Relaxed point defects in Nb6TeSb (Pm-3)

Each is one defect in a periodic cell, named by the atoms that it adds and removes. Nearby atoms may have rearranged, and its site needn't be the most stable one. Unless it was free, the lattice is the bulk crystal's, which may come from another functional.

One interstitial O atom (Nb12OSb2Te2), relaxed in r2SCAN with the lattice free:
17
Lattice="-5.294 -0.0001 -5.2817 5.294 -0.0002 -5.2817 0 -5.451 -5.2815" pbc="T T T"
Te 0.003 -5.443 -15.789
O 0.003 -4.108 -13.11
Nb 0.003 -2.539 -11.772
Nb -2.644 -4.127 -10.469
Nb 2.65 -4.127 -10.469
Te 0.003 -5.443 -10.432
Nb 0.003 -2.743 -9.157
Sb -2.603 -2.801 -7.829
Sb 2.608 -2.801 -7.829
Nb -1.345 -0.213 -7.829
Nb 1.35 -0.213 -7.829
Nb 0.003 -2.743 -6.5
Nb -2.644 -1.405 -5.188
Nb 2.65 -1.405 -5.188
Nb 0.003 -2.539 -3.885
Nb -1.325 -0.04 -2.547
Nb 1.33 -0.04 -2.547
